Relaxed point defects in ZnAl2Te4 (I-4)

Each is one defect in a periodic cell, named by the atoms that it adds and removes. Nearby atoms may have rearranged, and its site needn't be the most stable one. Unless it was free, the lattice is the bulk crystal's, which may come from another functional.

One interstitial H atom (Al16HTe32Zn8, charge +1), loosely relaxed in r2SCAN:
57
Lattice="-12.0881 0 0 0 -12.0881 0 -6.044 -6.044 11.9034" pbc="T T T"
Al -9.063 -9.058 0.004
Te -1.619 -7.472 1.548
Te -10.499 -4.589 1.534
Te -4.459 -4.573 1.549
Te -1.643 -1.417 1.519
Te -10.545 -10.625 1.565
Te -4.471 -10.622 1.552
Te -7.642 -7.489 1.564
Te -7.663 -1.441 1.557
Al -12.214 -3.095 2.809
Al -6.043 -2.996 2.937
Al -6.056 -9.061 2.961
Al -12.123 -9.025 2.959
H -10.142 -12.512 3.437
Te -7.597 -4.618 4.328
Te -4.504 -13.489 4.359
Te -13.707 -10.61 4.353
Te -7.627 -10.638 4.382
Te -10.542 -7.454 4.358
Te -4.496 -7.463 4.364
Te -13.683 -4.591 4.375
Te -10.737 -13.674 4.542
Zn -3.062 -15.075 5.923
Al -6.039 -12.049 5.941
Zn -9.056 -9.014 5.924
Al -12.095 -6.025 5.927
Al -6.045 -6.04 5.938
Al -12.232 -11.942 6.038
Zn -3.045 -9.016 5.959
Zn -8.852 -3.126 6.048
Te -13.552 -13.642 7.528
Te -7.446 -13.603 7.545
Te -10.649 -10.474 7.504
Te -4.619 -10.496 7.522
Te -13.522 -7.576 7.513
Te -7.482 -7.586 7.52
Te -4.628 -4.455 7.496
Te -10.659 -4.433 7.485
Al -15.143 -12.074 8.942
Al -9.097 -12.069 8.928
Al -15.127 -6.015 8.907
Al -9.081 -6.02 8.911
Te -13.564 -16.522 10.323
Te -7.528 -16.513 10.312
Te -16.691 -13.68 10.344
Te -10.657 -13.662 10.319
Te -13.564 -10.485 10.322
Te -7.526 -10.471 10.309
Te -16.691 -7.609 10.308
Te -10.667 -7.602 10.299
Zn -12.109 -18.111 11.884
Al -9.091 -15.092 11.889
Zn -12.104 -12.074 11.889
Zn -6.077 -12.077 11.866
Al -15.125 -9.04 11.87
Al -9.113 -9.049 11.857
Zn -6.068 -6.025 11.853

One interstitial H atom (Al16HTe32Zn8, charge -1), loosely relaxed in r2SCAN:
57
Lattice="-12.0881 0 0 0 -12.0881 0 -6.044 -6.044 11.9034" pbc="T T T"
Al -3.032 -9.052 0.001
Al -9.081 -3.012 -0.001
Al -2.623 -3.224 0.379
Te -1.562 -7.485 1.531
Te -10.495 -4.61 1.523
H -1.511 -4.052 1.462
Te -10.478 -10.603 1.579
Te -4.474 -10.611 1.564
Te -7.638 -7.482 1.561
Te -4.513 -4.62 1.645
Te -7.634 -1.449 1.557
Te -1.608 -1.134 1.611
Al -12.485 -3.231 2.602
Al -6.071 -9.07 2.972
Al -12.092 -9.044 2.975
Al -6.082 -3.025 2.99
Te -10.718 -13.723 4.278
Te -4.503 -13.523 4.393
Te -7.635 -10.659 4.38
Te -13.646 -10.621 4.407
Te -10.544 -7.452 4.397
Te -4.509 -7.51 4.404
Te -7.637 -4.605 4.408
Te -13.752 -4.678 4.456
Al -12.056 -12.159 5.873
Al -6.072 -12.093 5.949
Zn -9.177 -3.004 5.908
Zn -3.039 -15.112 5.977
Zn -15.108 -9.061 5.981
Zn -9.081 -9.059 5.951
Al -12.114 -6.037 5.986
Al -6.065 -6.048 5.955
Te -13.512 -13.652 7.51
Te -7.531 -13.661 7.484
Te -10.672 -10.56 7.475
Te -4.613 -10.546 7.519
Te -7.483 -7.618 7.524
Te -4.631 -4.497 7.538
Te -13.511 -7.627 7.569
Te -10.65 -4.529 7.562
Al -15.097 -12.105 8.916
Al -9.068 -12.07 8.921
Al -15.103 -6.042 8.935
Al -9.101 -6.125 9
Te -7.536 -16.5 10.293
Te -16.626 -13.747 10.29
Te -10.637 -13.644 10.34
Te -13.565 -10.488 10.327
Te -7.442 -10.523 10.287
Te -16.688 -7.607 10.34
Te -13.506 -16.59 10.356
Te -10.447 -7.792 10.49
Zn -18.07 -12.124 11.815
Zn -6.021 -18.032 11.86
Al -15.063 -15.128 11.901
Zn -12.091 -12.049 11.902
Zn -11.995 -6.158 11.856

One interstitial H atom (Al16HTe32Zn8, atomic moments summing to 0.6 μB), loosely relaxed in r2SCAN:
57
Lattice="-12.0881 0 0 0 -12.0881 0 -6.044 -6.044 11.9034" pbc="T T T"
Al -9.022 -9.093 0.012
Al -3.031 -9.052 0.007
Zn -6.045 -6.003 0.003
Al -2.686 -3.213 0.331
H -1.589 -4.197 1.397
Te -1.572 -7.472 1.545
Te -10.491 -4.626 1.479
Te -10.482 -10.632 1.589
Te -4.48 -10.616 1.557
Te -7.632 -7.486 1.566
Te -7.659 -1.431 1.576
Te -1.632 -1.133 1.563
Te -4.5 -4.621 1.659
Al -12.574 -3.314 2.353
Al -12.101 -9.059 2.964
Al -6.053 -9.06 2.967
Al -6.085 -3.013 2.983
Te -10.769 -13.789 4.369
Te -4.511 -13.508 4.384
Te -7.627 -10.657 4.392
Te -13.655 -10.623 4.407
Te -10.532 -7.481 4.379
Te -4.48 -7.496 4.422
Te -7.624 -4.595 4.415
Te -13.595 -4.492 4.534
Al -12.077 -12.1 5.922
Zn -9.118 -15.103 5.962
Zn -3.087 -15.031 6.026
Al -6.062 -12.088 5.968
Zn -15.11 -9.081 5.995
Zn -9.069 -9.06 5.961
Al -12.046 -6.084 5.999
Al -6.062 -6.046 5.965
Te -13.495 -13.65 7.54
Te -7.5 -13.661 7.519
Te -10.67 -10.527 7.506
Te -4.61 -10.548 7.544
Te -7.483 -7.611 7.537
Te -4.626 -4.49 7.539
Te -13.503 -7.624 7.553
Te -10.647 -4.52 7.575
Al -15.092 -12.102 8.947
Al -9.077 -12.077 8.924
Al -15.091 -6.038 8.927
Al -9.097 -6.117 9.012
Te -7.536 -16.485 10.282
Te -16.624 -13.779 10.276
Te -13.543 -10.482 10.324
Te -7.455 -10.528 10.291
Te -16.679 -7.6 10.331
Te -13.513 -16.586 10.358
Te -10.638 -13.646 10.351
Te -10.51 -7.78 10.434
Zn -6.018 -18.022 11.83
Zn -5.992 -12.17 11.776
Zn -12.002 -6.159 11.849
Al -15.106 -9.045 11.887
